Relaxed structures: Ba2MoO4

One point defect at a time was put into Ba2MoO4: O vacancy (next to 2 Mo); Mo vacancy; B interstitial. The perfect cell has 35 atoms. Its lattice was held, and the atoms relaxed.

A neutral O vacancy (next to 2 Mo) in Ba2MoO4 (I4/mmm), 35-atom cell, relaxed in r2SCAN:
{"group": "C2/m", "cell": {"a": 12.614, "b": 13.632, "c": 8.92, "beta": 135.0}, "sites": [["Ba", "4h", 0, 0.3532, 0.5], ["Ba", "8j", 0.1015, 0.1476, 0.9005], ["Ba", "8j", 0.1989, 0.3526, 0.2981], ["Mo", "2c", 0, 0, 0.5], ["Mo", "4i", 0.0995, 0.5, 0.8993], ["Mo", "4i", 0.1973, 0, 0.2976], ["O", "2b", 0, 0.5, 0], ["O", "4h", 0, 0.1535, 0.5], ["O", "4i", 0.0956, 0, 0.3925], ["O", "4i", 0.0979, 0.5, 0.3967], ["O", "4i", 0.2032, 0.5, 0.804], ["O", "4i", 0.2032, 0, 0.7992], ["O", "8j", 0.0994, 0.3457, 0.899], ["O", "8j", 0.1943, 0.1515, 0.2919]]}

A neutral O vacancy (next to 2 Mo) in Ba2MoO4 (I4/mmm), 35-atom cell, relaxed in PBEsol:
{"group": "C2/m", "cell": {"a": 12.528, "b": 13.467, "c": 8.859, "beta": 135.0}, "sites": [["Ba", "4h", 0, 0.3532, 0.5], ["Ba", "8j", 0.1014, 0.1476, 0.9], ["Ba", "8j", 0.199, 0.3527, 0.298], ["Mo", "2c", 0, 0, 0.5], ["Mo", "4i", 0.0998, 0.5, 0.8994], ["Mo", "4i", 0.1975, 0, 0.2977], ["O", "2b", 0, 0.5, 0], ["O", "4h", 0, 0.1548, 0.5], ["O", "4i", 0.0954, 0, 0.3923], ["O", "4i", 0.0987, 0.5, 0.3981], ["O", "4i", 0.2031, 0, 0.7988], ["O", "4i", 0.2037, 0.5, 0.8047], ["O", "8j", 0.099, 0.3451, 0.8989], ["O", "8j", 0.1932, 0.1524, 0.2901]]}

A neutral Mo vacancy in Ba2MoO4 (I4/mmm), 35-atom cell, relaxed in r2SCAN:
{"group": "I4/m", "cell": {"a": 8.92, "c": 13.632}, "sites": [["Ba", "4e", 0, 0, 0.3611], ["Ba", "16i", 0.0929, 0.2791, 0.144], ["Mo", "8h", 0.098, 0.3033, 0.5], ["O", "4c", 0, 0.5, 0], ["O", "4e", 0, 0, 0.184], ["O", "8h", 0.1034, 0.7827, 0], ["O", "8h", 0.1062, 0.7989, 0.5], ["O", "16i", 0.0939, 0.3003, 0.3537]]}

A neutral Mo vacancy in Ba2MoO4 (I4/mmm), 35-atom cell, relaxed in PBEsol:
{"group": "I4/m", "cell": {"a": 8.859, "c": 13.467}, "sites": [["Ba", "4e", 0, 0, 0.3614], ["Ba", "16i", 0.0925, 0.2788, 0.1438], ["Mo", "8h", 0.0984, 0.303, 0.5], ["O", "4c", 0, 0.5, 0], ["O", "4e", 0, 0, 0.1839], ["O", "8h", 0.1026, 0.7848, 0], ["O", "8h", 0.1059, 0.7986, 0.5], ["O", "16i", 0.0948, 0.3, 0.3524]]}

A neutral B interstitial in Ba2MoO4 (I4/mmm), 35-atom cell, relaxed in r2SCAN:
{"group": "I-4", "cell": {"a": 8.92, "c": 13.632}, "sites": [["B", "2c", 0, 0.5, 0.25], ["Ba", "4e", 0, 0, 0.3543], ["Ba", "8g", 0.1013, 0.3017, 0.8525], ["Ba", "8g", 0.112, 0.2808, 0.1431], ["Mo", "2a", 0, 0, 0], ["Mo", "8g", 0.0971, 0.3036, 0.4956], ["O", "4e", 0, 0, 0.1563], ["O", "4f", 0, 0.5, 0.005], ["O", "8g", 0.0959, 0.797, 0.0027], ["O", "8g", 0.0964, 0.3027, 0.6527], ["O", "8g", 0.1004, 0.7991, 0.4993], ["O", "8g", 0.1011, 0.2949, 0.3463]]}

A neutral B interstitial in Ba2MoO4 (I4/mmm), 35-atom cell, relaxed in PBEsol:
{"group": "I-4", "cell": {"a": 8.859, "c": 13.467}, "sites": [["B", "2c", 0, 0.5, 0.25], ["Ba", "4e", 0, 0, 0.354], ["Ba", "8g", 0.1014, 0.3018, 0.8526], ["Ba", "8g", 0.1116, 0.2816, 0.143], ["Mo", "2a", 0, 0, 0], ["Mo", "8g", 0.0972, 0.3031, 0.4957], ["O", "4e", 0, 0, 0.1568], ["O", "4f", 0, 0.5, 0.0049], ["O", "8g", 0.096, 0.7973, 0.0027], ["O", "8g", 0.0964, 0.3025, 0.6537], ["O", "8g", 0.1005, 0.2963, 0.3442], ["O", "8g", 0.1006, 0.7996, 0.4994]]}
